Relaxed surfaces of HfNb3C (Pnma)

Miller indices refer to the conventional cell with roughly a = 8.4 Å, b = 3.3 Å, c = 11.3 Å. A slab's termination, or an adsorbate's site, needn't be the most stable one. Unless it was free, the lattice is the bulk crystal's, which may come from another functional.

A (111) slab (16 C, 16 Hf and 48 Nb atoms), relaxed in r2SCAN:
80
Lattice="9.0647 0 0 1.2062 11.8545 0 0 0 26.7551" pbc="T T F"
Nb 4.066 4.377 7.85
Nb 6.436 0.822 7.916
Nb 9.157 10.273 7.9
C 4.605 8.949 7.961
Nb 2.602 8.277 8.217
C 5.554 2.881 8.351
Nb 0.915 4.123 8.36
Nb 6.424 10.05 8.438
Hf 8.718 7.049 8.76
Hf 3.654 1.636 8.938
Nb 7.488 4.275 9.082
Hf 0.141 0.942 9.223
Hf 5.279 7.32 9.268
Nb 3.857 10.401 9.401
Nb 2.535 5.999 9.565
C 8.4 11.409 9.718
Nb 6.48 1.867 10.205
Nb 4.928 4.279 10.151
Nb 1.306 10.009 10.152
C 9.407 5.277 10.277
C 3.23 8.286 10.454
Nb 2.289 3.499 10.577
Nb 7.858 9.249 10.687
Nb 6.248 11.586 10.745
C 4.294 2.164 11.138
Nb 1.14 7.471 11.245
Nb 8.761 3.197 11.293
Hf 7.441 6.135 11.54
Nb 5.24 9.181 11.502
Hf 2.281 0.737 11.731
Hf 8.001 0.068 12.071
Hf 4.056 6.569 12.185
Nb 6.229 3.54 12.303
Nb 2.697 9.55 12.434
Nb 1.306 5.188 12.538
C 7.171 10.514 12.643
Nb 5.207 1.066 13.037
Nb 3.589 3.446 13.041
Nb 9.184 9.201 13.145
C 8.267 4.401 13.309
C 2.003 7.453 13.447
Nb 1.087 2.653 13.61
Nb 6.682 8.409 13.714
Nb 5.064 10.789 13.718
C 3.1 1.34 14.112
Nb 8.965 6.667 14.218
Nb 7.574 2.304 14.321
Nb 4.042 8.314 14.452
Hf 6.214 5.285 14.57
Hf 2.269 11.787 14.684
Hf 7.99 11.117 15.024
Hf 2.83 5.72 15.215
Nb 5.031 2.674 15.253
Nb 9.131 4.384 15.51
Nb 1.51 8.658 15.462
C 5.977 9.691 15.617
Nb 4.023 0.268 16.01
Nb 2.412 2.606 16.068
Nb 7.982 8.356 16.178
C 7.04 3.569 16.301
C 0.864 6.577 16.478
Nb 3.791 9.987 16.55
Nb 8.965 1.845 16.603
Nb 5.343 7.575 16.604
C 1.871 0.446 17.037
Nb 7.736 5.855 17.19
Nb 6.413 1.453 17.354
Hf 4.992 4.534 17.487
Hf 10.13 10.912 17.532
Nb 2.782 7.58 17.673
Hf 6.617 10.219 17.817
Hf 1.552 4.806 17.995
Nb 3.847 1.805 18.317
Nb 9.356 7.732 18.395
C 4.717 8.973 18.404
Nb 7.669 3.578 18.538
C 5.666 2.905 18.794
Nb 3.835 11.032 18.839
Nb 1.114 1.581 18.855
Nb 6.205 7.478 18.905
